Relaxed crystal structures

In3Ga4 (Pbcm), relaxed in r2SCAN:
{"group": "Pbcm", "cell": {"a": 5.554, "b": 8.81, "c": 12.476}, "sites": [["In", "4d", 0.0843, 0.2808, 0.25], ["In", "8e", 0.3901, 0.6122, 0.5998], ["Ga", "8e", 0.1162, 0.5441, 0.101], ["Ga", "4c", 0.1645, 0.25, 0], ["Ga", "4d", 0.4496, 0.6309, 0.25]]}

In6Ga (Pbcm), relaxed in r2SCAN:
{"group": "Pbcm", "cell": {"a": 6.54, "b": 10.871, "c": 10.164}, "sites": [["In", "4d", -0.0747, 0.3259, 0.25], ["In", "8e", 0.489, 0.6292, 0.5917], ["In", "8e", 0.1469, 0.5583, 0.1002], ["Ga", "4c", 0.1313, 0.25, 0], ["In", "4d", 0.6441, 0.6257, 0.25]]}

Ga (Ibam), no spin, relaxed in r2SCAN:
{"group": "Ibam", "cell": {"a": 4.654, "b": 8.886, "c": 12.392}, "sites": [["Ga", "4a", 0, 0, 0.25], ["Ga", "8j", 0.2384, 0.0792, 0], ["Ga", "16k", 0.138, 0.3261, 0.1449]]}

In6Ga (Pbcm), relaxed in r2SCAN:
{"group": "Pbcm", "cell": {"a": 5.797, "b": 9.394, "c": 13.061}, "sites": [["In", "4c", 0.2706, 0.25, 0], ["Ga", "4d", 0.4904, 0.3356, 0.25], ["In", "4d", 0.0868, 0.1715, 0.25], ["In", "8e", 0.3509, 0.5758, 0.1198], ["In", "8e", 0.1507, 0.9096, 0.1029]]}

In5GaSn (Pbcm), relaxed in r2SCAN:
{"group": "Pbcm", "cell": {"a": 6.049, "b": 9.217, "c": 12.869}, "sites": [["In", "4c", 0.2596, 0.25, 0], ["Ga", "4d", 0.4774, 0.3327, 0.25], ["Sn", "4d", 0.0842, 0.1694, 0.25], ["In", "8e", 0.3538, 0.5776, 0.119], ["In", "8e", 0.156, 0.9066, 0.1047]]}

In5Ga2 (Ibam), relaxed in r2SCAN:
{"group": "Ibam", "cell": {"a": 5.972, "b": 9.111, "c": 12.409}, "sites": [["In", "4a", 0, 0, 0.25], ["In", "16k", 0.0901, 0.3336, 0.1325], ["Ga", "8j", 0.186, 0.0742, 0]]}

GaAl6 (Pbcm), relaxed in r2SCAN:
{"group": "Pbcm", "cell": {"a": 4.724, "b": 7.883, "c": 12.92}, "sites": [["Al", "4c", 0.3249, 0.25, 0], ["Ga", "4d", 0.5611, 0.3151, 0.25], ["Al", "4d", 0.1334, 0.1117, 0.25], ["Al", "8e", 0.3274, 0.5508, 0.1267], ["Al", "8e", 0.1619, 0.8939, 0.0743]]}

MgIn5Ga (Pbcm), relaxed in r2SCAN:
{"group": "Pbcm", "cell": {"a": 5.807, "b": 10.214, "c": 11.544}, "sites": [["Mg", "4c", 0.3729, 0.25, 0], ["Ga", "4d", 0.5083, 0.284, 0.25], ["In", "4d", 0.1209, 0.1127, 0.25], ["In", "8e", 0.3551, 0.5257, 0.1161], ["In", "8e", 0.099, 0.852, 0.1017]]}

In6Ga (Pbcm), relaxed in r2SCAN:
{"group": "Pbcm", "cell": {"a": 9.364, "b": 6.025, "c": 12.625}, "sites": [["In", "4c", 0.2546, 0.25, 0], ["Ga", "4d", 0.3357, 0.4733, 0.25], ["In", "4d", 0.1744, 0.0803, 0.25], ["In", "8e", 0.5765, 0.3473, 0.1142], ["In", "8e", 0.9065, 0.1429, 0.1119]]}

In6Ga (P21/c), relaxed in r2SCAN:
{"group": "P2_1/c", "cell": {"a": 9.473, "b": 6.21, "c": 12.389, "beta": 98.18}, "sites": [["In", "4e", 0.2148, 0.158, 0.0732], ["Ga", "4e", 0.3217, 0.4838, 0.2253], ["In", "4e", 0.1959, 0.1454, 0.345], ["In", "4e", 0.5633, 0.3148, 0.1266], ["In", "4e", 0.5405, 0.3109, 0.3925], ["In", "4e", 0.9198, 0.1472, 0.1763], ["In", "4e", 0.8965, 0.1869, 0.4368]]}

In6Ga (P4/mmm), relaxed in r2SCAN:
{"group": "P4/mmm", "cell": {"a": 4.577, "c": 8.658}, "sites": [["In", "1a", 0, 0, 0], ["Ga", "1b", 0, 0, 0.5], ["In", "1c", 0.5, 0.5, 0], ["In", "4i", 0, 0.5, 0.287]]}

In6Ga (Pbcm), relaxed in r2SCAN:
{"group": "Pbcm", "cell": {"a": 6.486, "b": 6.234, "c": 17.782}, "sites": [["Ga", "4c", 0.279, 0.25, 0], ["In", "4d", 0.1634, 0.435, 0.25], ["In", "4d", 0.3307, 0.9547, 0.25], ["In", "8e", 0.4179, 0.594, 0.1049], ["In", "8e", 0.0571, 0.9493, 0.0923]]}
